Relaxed structures: P6/mmm YSi2(10-10) on P4/mmm TiAl(110)

1 cell of YSi2(10-10) on 1 of TiAl(110), with [0001] along [1-10]; the film is strained by −0.1% and −0.2% in the plane and +0.4% along its normal. The learned potential PET-MAD placed the film on the substrate, for up to three pairs of terminations. DFT then relaxed up to 6 Å on each side of the interface, with the rest of the substrate held and the rest of the film rigid, and the same atoms of each slab alone.

The interface (6 Al, 8 Si, 6 Ti and 4 Y atoms), relaxed in r2SCAN+rVV10:
24
Lattice="3.9686 0 0 0 4.0613 0 0 0 38.4" pbc="T T F"
Al 3.966 2.028 7.065
Ti 1.981 4.061 7.064
Al 1.984 2.029 8.997
Ti 0.001 4.059 9.033
Ti 1.984 0 11.001
Al 3.968 2.03 10.997
Ti 3.967 0 12.951
Al 1.983 2.03 12.979
Ti 1.983 0 14.921
Al 3.967 2.031 14.95
Ti 3.967 0 16.939
Al 1.982 2.031 16.92
Si 3.967 2.031 18.581
Y 1.982 0.001 19.76
Si 3.966 2.032 20.909
Si 3.967 0.001 21.996
Y 1.982 2.032 23.216
Si 3.966 0.001 24.297
Si 3.966 2.032 25.481
Y 1.98 0 26.593
Si 3.967 2.029 27.798
Si 3.967 0 29.002
Y 1.982 2.033 30.194
Si 3.966 4.061 31.28

The slab of P4/mmm TiAl(110) alone (6 Al and 6 Ti atoms), relaxed in r2SCAN+rVV10:
12
Lattice="3.9686 0 0 0 4.0613 0 0 0 23.04" pbc="T T F"
Al 3.966 2.028 6.606
Ti 1.981 4.061 6.604
Al 1.984 2.029 8.538
Ti 0.001 4.059 8.574
Ti 1.984 0 10.542
Al 3.968 2.03 10.538
Al 1.984 2.03 12.518
Ti 3.968 4.061 12.507
Ti 1.984 0 14.469
Al 0 2.03 14.531
Ti 0 0 16.427
Al 1.984 2.031 16.441

The strained slab of P6/mmm YSi2(10-10) alone (8 Si and 4 Y atoms), relaxed in r2SCAN+rVV10:
12
Lattice="3.9686 0 0 0 4.0613 0 0 0 25.92" pbc="T T F"
Si 3.963 2.033 6.643
Y 1.978 0.002 7.748
Si 3.962 2.033 8.902
Si 3.963 0.002 10.088
Y 1.979 2.034 11.295
Si 3.963 0.004 12.369
Si 3.963 2.034 13.553
Y 1.978 0.003 14.665
Si 3.964 2.031 15.869
Si 3.965 0.002 17.073
Y 1.98 2.035 18.266
Si 3.963 0.002 19.351
